Relaxed surfaces of Hf3Al2N (P4132)

Miller indices refer to the conventional cell with roughly a = 7.3 Å. A slab's termination, or an adsorbate's site, needn't be the most stable one. Unless it was free, the lattice is the bulk crystal's, which may come from another functional.

A (110) slab (16 Al, 24 Hf and 8 N atoms, net moment 2.7 μB), relaxed in r2SCAN:
48
Lattice="7.289 0 0 0 10.3082 0 0 0 24.4648" pbc="T T F"
Al 4.142 2.482 7.674
Al 4.969 5.249 7.674
Hf 5.705 8.029 7.655
Hf 3.406 10.01 7.655
Al 6.058 0.664 8.303
Al 3.054 7.068 8.303
Hf 1.471 1.771 8.812
N 0.911 3.866 8.758
Hf 0.352 5.961 8.812
Hf 0.911 9.02 9.211
Hf 6.258 3.4 9.517
Hf 2.853 4.331 9.517
N 2.736 0.014 9.651
N 6.375 7.717 9.651
Hf 4.556 9.02 10.168
Hf 3.91 1.739 10.554
Hf 5.201 5.992 10.554
Al 6.747 0.752 10.926
Al 2.364 6.979 10.926
N 4.556 3.866 10.954
Al 1.292 2.564 11.696
Al 0.531 5.167 11.696
Hf 6.982 8.133 11.82
Hf 2.13 9.906 11.82
Hf 5.774 2.979 12.645
Hf 3.337 4.752 12.645
Al 4.936 0.013 12.769
Al 4.175 7.719 12.769
Al 3.103 1.825 13.538
Al 6.009 5.906 13.538
N 0.911 9.02 13.51
Hf 0.265 0.838 13.911
Hf 1.557 6.893 13.911
Hf 0.911 3.866 14.297
N 6.381 2.563 14.814
N 2.73 5.169 14.814
Hf 6.498 8.554 14.948
Hf 2.614 9.485 14.948
Hf 4.556 3.866 15.253
Hf 5.115 0.806 15.653
Hf 3.996 6.925 15.653
N 4.556 9.02 15.706
Al 2.413 1.913 16.161
Al 6.698 5.818 16.161
Al 0.498 0.095 16.791
Hf 7.051 2.875 16.81
Hf 2.061 4.856 16.81
Al 1.324 7.636 16.791

A (111) slab (24 Al, 36 Hf and 12 N atoms, net moment 5.4 μB), relaxed in r2SCAN with the first 24 atoms held:
72
Lattice="10.3082 0 0 5.1541 8.9272 0 0 0 26.9362" pbc="T T F"
Hf 11.597 4.721 11.708
Hf 8.598 5.451 11.708
Hf 10.73 7.683 11.708
Al 9.565 2.547 12.294
Al 13.628 7.01 12.294
Al 7.731 8.297 12.294
Al 0 0 12.74
Hf 7.309 0.757 13.124
Hf 2.155 2.218 13.124
Hf 5.998 5.951 13.124
N 10.308 5.951 13.124
Al 5.154 2.976 13.508
Al 4.411 0.429 13.953
Al 7.731 3.606 13.953
Al 3.32 4.893 13.953
Hf 10.73 4.22 14.539
Hf 8.598 6.452 14.539
Hf 11.597 7.182 14.539
Hf 1.734 0 15.228
N 7.731 0 15.228
Hf 9.441 1.501 15.228
N 1.289 2.232 15.228
N 6.443 6.695 15.228
Hf 4.287 7.426 15.228
Hf 10.59 1.692 7.614
Hf 6.479 7.837 7.614
Hf 13.856 8.325 7.614
Al 3.208 1.112 8.084
Al 7.741 2.223 8.084
Al 4.512 5.593 8.084
Al 5.154 2.976 8.535
Hf 5.982 0.089 8.917
Hf 2.24 3.702 8.917
Hf 7.24 5.136 8.917
N 0 0 8.983
Al 10.308 5.951 9.347
Al 9.568 3.407 9.739
Al 12.882 6.583 9.739
Al 8.475 7.865 9.739
Hf 8.588 0.467 10.372
Hf 1.264 1.257 10.372
Hf 5.61 7.204 10.372
N 6.42 0.711 10.998
Hf 4.266 1.485 10.991
N 2.56 3.012 10.998
Hf 6.89 2.952 10.991
Hf 4.307 4.491 10.991
N 6.483 5.204 10.998
Hf 6.443 1.745 15.922
Hf 3.444 2.475 15.922
Hf 5.576 4.707 15.922
Al 8.517 4.009 16.465
Al 12.887 5.371 16.465
Al 9.522 8.474 16.465
Al 10.308 5.951 16.893
Hf 11.181 2.878 17.365
N 5.154 2.976 17.352
Hf 7.21 6.732 17.365
Hf 12.533 8.244 17.365
Al 0 0 17.682
Al 2.632 0.617 18.204
Al 8.458 1.971 18.204
Al 4.372 6.34 18.204
Hf 5.495 1.208 18.691
Hf 3.453 3.564 18.691
Hf 6.514 4.155 18.691
N 11.701 4.011 19.189
N 7.931 5.715 19.189
N 11.292 8.128 19.189
Hf 9.584 4.407 19.383
Hf 12.008 6.096 19.383
Hf 9.333 7.351 19.383

A (211) slab (32 Al, 48 Hf and 16 N atoms, net moment 2.3 μB), relaxed in r2SCAN:
96
Lattice="10.3082 0 0 0 12.6249 0 0 0 26.8759" pbc="T T F"
Hf 8.394 10.865 7.666
Al 9.426 1.218 7.895
Hf 7.192 3.167 7.87
Hf 1.326 11.986 7.956
N 6.424 11.019 8.213
Al 10.223 3.864 8.314
Hf 5.6 8.755 8.355
Al 8.466 8.145 8.62
Hf 4.403 11.637 8.559
N 2.724 0.494 8.941
Al 2.574 4.359 8.923
Al 2.657 9.382 8.915
Hf 0.814 6.979 9.006
Hf 6.879 0.5 9.122
N 5.266 6.925 9.196
Hf 4.261 1.95 9.31
Al 8.49 5.522 9.37
Al 0.026 9.804 9.608
N 6.446 2.686 9.697
Hf 5.629 4.87 9.665
Hf 1.294 1.88 10.034
Al 9.559 12.293 10.054
Hf 3.43 6.825 10.332
Hf 7.319 10.315 10.302
Hf 8.635 2.593 10.474
Hf 2.132 11.685 10.749
Hf 6.432 7.551 10.914
Al 4.4 9.791 10.921
Hf 0.462 4.704 11.106
N 1.267 6.845 11.097
Al 5.157 12.327 11.346
Al 3.337 3.901 11.44
Hf 9.422 7.549 11.442
N 0.041 2.648 11.904
Hf 5.992 2.632 11.887
Al 7.743 5.115 11.947
Hf 1.741 8.937 11.903
Al 7.73 0.128 11.983
N 7.748 8.945 12.044
Al 3.302 1.36 12.334
Hf 9.458 10.363 12.511
Al 5.146 5.545 12.583
Hf 0.415 0.542 12.694
N 1.285 11.037 12.748
Al 4.403 8.103 13.03
Hf 2.149 6.161 13.097
Hf 6.45 10.346 13.239
Hf 3.417 11.054 13.421
Hf 8.571 2.623 13.455
Hf 1.296 3.331 13.637
Al 9.557 5.574 13.846
Hf 7.303 7.516 13.779
N 6.439 2.64 14.128
Hf 5.569 0.51 14.181
Al 10.3 8.132 14.293
Hf 4.304 3.314 14.365
Al 8.456 12.317 14.542
N 2.594 4.732 14.832
Al 2.576 0.924 14.893
Al 2.589 8.562 14.929
Hf 6.895 4.74 14.973
Hf 0.838 11.045 14.989
N 5.196 11.029 14.971
Hf 4.267 6.128 15.434
Al 8.491 9.776 15.436
Al 0.003 1.35 15.53
N 6.422 6.832 15.779
Hf 5.616 8.973 15.77
Al 9.554 3.886 15.955
Hf 1.278 6.126 15.962
Hf 7.286 1.992 16.127
Hf 3.481 11.084 16.402
Hf 8.584 6.852 16.544
Hf 2.165 3.362 16.574
Al 4.405 1.384 16.822
Hf 6.448 11.797 16.842
Hf 0.475 8.807 17.211
N 1.292 10.991 17.179
Al 5.18 3.873 17.268
Al 3.336 8.155 17.506
Hf 9.415 11.727 17.565
N 0.111 6.752 17.68
Hf 1.725 0.552 17.754
N 7.879 0.558 17.935
Hf 5.968 6.698 17.87
Al 7.811 4.295 17.961
Al 7.728 9.318 17.953
Hf 9.557 2.04 18.316
Al 3.312 5.532 18.256
Hf 0.446 4.922 18.521
Al 5.069 9.813 18.562
N 1.27 2.658 18.663
Hf 6.48 1.691 18.92
Hf 2.038 10.51 19.006
Al 4.272 12.459 18.981
Hf 3.24 2.812 19.21

A (210) slab (32 Al, 48 Hf and 16 N atoms, net moment 4.2 μB), relaxed in r2SCAN:
96
Lattice="7.289 0 0 0 16.2987 0 0 0 27.819" pbc="T T F"
Al 5.014 14.161 7.615
Hf 1.546 10.278 7.708
Hf 4.228 7.172 7.819
N 2.915 8.681 7.929
Al 2.238 5.035 8.05
N 0.945 12.321 8.091
Al 0.553 2.981 8.215
Hf 5.819 0.534 8.372
Al 3.121 15.664 8.71
Hf 6.251 11.795 8.773
Hf 0.376 14.408 8.829
Hf 3.455 2.485 8.968
Hf 2.866 12.645 8.995
Al 6.655 8.847 9.117
Hf 6.905 5.865 9.256
Hf 3.907 9.908 9.38
Hf 2.049 7.481 9.678
Al 4.128 5.143 9.998
Hf 1.032 0.922 10.144
Al 6.032 3.124 10.1
N 4.566 11.84 10.245
N 6.456 15.904 10.167
Hf 5.206 13.977 10.52
Al 1.24 10.34 10.572
Hf 1.52 3.936 10.796
Al 4.891 7.543 10.783
N 2.805 2.051 11.024
Hf 4.594 0.689 11.071
N 0.848 6.093 11.059
Al 2.381 14.758 11.175
Al 0.528 12.801 11.347
Hf 5.789 10.464 11.612
Hf 0.275 8.005 12.133
Al 3.082 9.058 12.069
Hf 3.323 12.106 12.115
Hf 6.338 5.279 12.169
Hf 7.019 15.592 12.355
Al 6.795 2.32 12.522
Hf 3.981 3.391 12.452
Hf 2.698 6.118 12.46
Hf 2.156 0.967 12.928
Al 4.177 14.908 13.185
Al 5.979 12.927 13.315
N 6.368 9.369 13.528
Hf 0.89 10.73 13.472
N 4.543 5.303 13.555
Al 1.314 3.835 13.81
Hf 5.137 7.475 13.798
Al 4.959 1.055 14.009
Hf 1.492 13.713 14.021
Hf 4.535 10.458 14.347
N 2.724 11.82 14.292
N 0.898 15.886 14.264
Al 2.335 8.261 14.504
Al 0.532 6.28 14.634
Hf 5.801 3.923 14.891
Al 3.15 2.57 15.297
Hf 0.337 1.499 15.367
Hf 6.342 15.071 15.359
Hf 3.375 5.596 15.464
Hf 2.694 15.909 15.65
Hf 6.968 9.083 15.704
Al 6.726 12.13 15.75
Hf 3.92 13.184 15.687
Hf 2.145 10.724 16.207
Al 4.172 8.388 16.472
Al 6.026 6.43 16.644
Hf 0.949 4.201 16.748
N 6.449 2.839 16.795
N 4.492 15.095 16.76
Hf 5.165 0.954 17.023
Al 1.247 13.645 17.036
Al 4.885 10.848 17.247
Hf 1.561 7.211 17.299
N 0.922 9.349 17.574
Al 2.388 1.766 17.719
Hf 4.676 3.967 17.675
N 2.812 5.285 17.652
Al 0.484 16.045 17.821
Hf 5.694 13.708 18.141
Hf 0.263 11.28 18.439
Hf 3.26 15.324 18.564
Al 3.011 12.342 18.702
Hf 6.51 8.544 18.824
Hf 7.1 2.405 18.851
Hf 4.02 6.78 18.99
Hf 2.607 9.393 19.046
Al 6.766 5.525 19.109
Hf 2.175 4.356 19.447
Al 4.197 1.908 19.604
N 4.589 8.867 19.728
Al 5.882 16.153 19.77
N 6.559 12.507 19.89
Hf 0.583 14.017 20
Hf 5.19 10.91 20.111
Al 1.369 7.027 20.204
